Relaxed point defects in Cu3Hg2Ga3Te8 (P-4)

Each is one defect in a periodic cell, named by the atoms that it adds and removes. Nearby atoms may have rearranged, and its site needn't be the most stable one. Unless it was free, the lattice is the bulk crystal's, which may come from another functional.

One Cu vacancy (Cu23Ga24Hg16Te64, charge -1), relaxed in r2SCAN+rVV10:
127
Lattice="-12.1884 -12.1884 0 12.1884 -12.1884 0 0 -12.1884 12.37" pbc="T T T"
Cu 0.037 -24.345 0.045
Ga -3.024 -21.302 0.04
Cu -0.05 -18.349 0.039
Ga 3.035 -15.261 0.001
Ga -9.141 -9.204 0.021
Ga -3.03 -3.051 0.009
Te 1.449 -22.818 1.527
Te 4.625 -19.807 1.466
Te -4.645 -16.787 1.459
Te 1.449 -16.805 1.455
Te 7.553 -16.788 1.454
Te -7.552 -13.727 1.471
Te -1.468 -13.721 1.471
Te 4.617 -13.717 1.467
Te 10.72 -13.693 1.481
Te -4.639 -10.697 1.456
Te 1.452 -10.696 1.456
Te 7.548 -10.695 1.454
Te -1.47 -7.621 1.47
Te 4.622 -7.622 1.472
Te 1.454 -4.598 1.455
Te -1.435 -19.865 1.562
Ga -3.053 -18.315 2.929
Cu -6.112 -15.268 2.915
Cu -0.032 -15.285 2.904
Cu 6.061 -15.272 2.895
Ga -9.17 -12.196 2.917
Cu -6.126 -9.176 2.902
Cu -0.022 -9.168 2.903
Cu 6.086 -9.164 2.903
Cu -0.007 -3.056 2.902
Ga 2.996 -18.338 2.985
Ga -3.072 -12.217 2.963
Ga 3.021 -12.212 2.966
Ga 9.113 -12.195 3.004
Ga -3.071 -6.115 2.967
Ga 3.026 -6.109 2.964
Te 1.332 -19.93 4.233
Te -1.481 -22.745 4.251
Te 1.413 -25.898 4.379
Te 4.542 -22.803 4.385
Te -4.663 -19.836 4.383
Te 7.512 -19.844 4.38
Te -7.636 -16.709 4.401
Te -1.532 -16.733 4.403
Te 4.551 -16.73 4.378
Te 10.661 -16.708 4.381
Te 1.416 -13.757 4.376
Te 7.497 -13.758 4.382
Te -4.674 -13.744 4.393
Te -1.535 -10.624 4.389
Te 4.56 -10.618 4.385
Te 1.419 -7.65 4.383
Hg -0.087 -24.188 6.133
Hg -2.983 -21.287 6.12
Hg 2.956 -21.146 6.122
Hg 0.119 -18.251 6.103
Hg 0.009 -30.355 6.188
Hg -3.052 -27.308 6.186
Hg 3.015 -27.282 6.178
Hg -6.079 -24.266 6.185
Hg 6.087 -24.241 6.176
Hg -9.145 -21.223 6.192
Hg 9.134 -21.219 6.193
Hg -6.071 -18.181 6.174
Hg 6.09 -18.18 6.187
Hg -3.035 -15.137 6.183
Hg 3.042 -15.143 6.183
Hg 0.017 -12.087 6.18
Te -1.491 -19.75 7.94
Te 1.633 -28.99 7.992
Te -1.488 -25.844 7.971
Te 4.597 -25.847 7.979
Te -4.452 -22.892 7.971
Te 1.608 -22.896 7.951
Te 7.718 -22.902 7.994
Te -7.588 -19.751 7.985
Te 4.573 -19.775 7.959
Te 10.698 -19.759 7.986
Te -4.47 -16.804 7.99
Te 1.61 -16.812 7.976
Te 7.719 -16.811 7.985
Te -1.502 -13.653 7.988
Te 4.593 -13.665 7.977
Te 1.624 -10.713 7.993
Ga 0.028 -33.554 9.425
Ga -6.07 -27.46 9.4
Ga 0.016 -27.462 9.404
Ga 6.119 -27.454 9.403
Cu 3.049 -24.407 9.443
Ga -6.06 -21.369 9.393
Ga 0.014 -21.358 9.373
Ga 6.108 -21.361 9.4
Ga 0.025 -15.263 9.403
Cu -3.027 -30.514 9.472
Cu 3.06 -30.518 9.479
Cu -9.122 -24.421 9.472
Cu -3.024 -24.418 9.459
Cu 9.168 -24.401 9.488
Cu -3.012 -18.329 9.452
Cu 3.064 -18.324 9.454
Te 1.52 -31.964 10.929
Te -1.5 -29.047 10.913
Te 4.589 -29.028 10.904
Te -4.573 -25.865 10.9
Te 1.51 -25.859 10.898
Te 7.605 -25.858 10.91
Te -7.586 -22.941 10.893
Te -1.501 -22.935 10.894
Te 4.573 -22.938 10.894
Te 10.683 -22.924 10.931
Te -4.573 -19.766 10.896
Te 1.506 -19.767 10.893
Te 7.601 -19.769 10.907
Te -1.507 -16.839 10.9
Te 4.583 -16.846 10.894
Te 1.504 -13.662 10.919
Ga -3.043 -27.452 12.368
Cu -6.096 -24.404 12.367
Cu -0.01 -24.4 12.365
Cu 6.078 -24.388 12.366
Ga -3.043 -21.353 12.364
Ga 3.043 -21.342 12.362
Cu -6.097 -18.305 12.365
Cu -0.007 -18.302 12.365
Cu 6.083 -18.302 12.368
Ga 3.053 -15.25 12.365
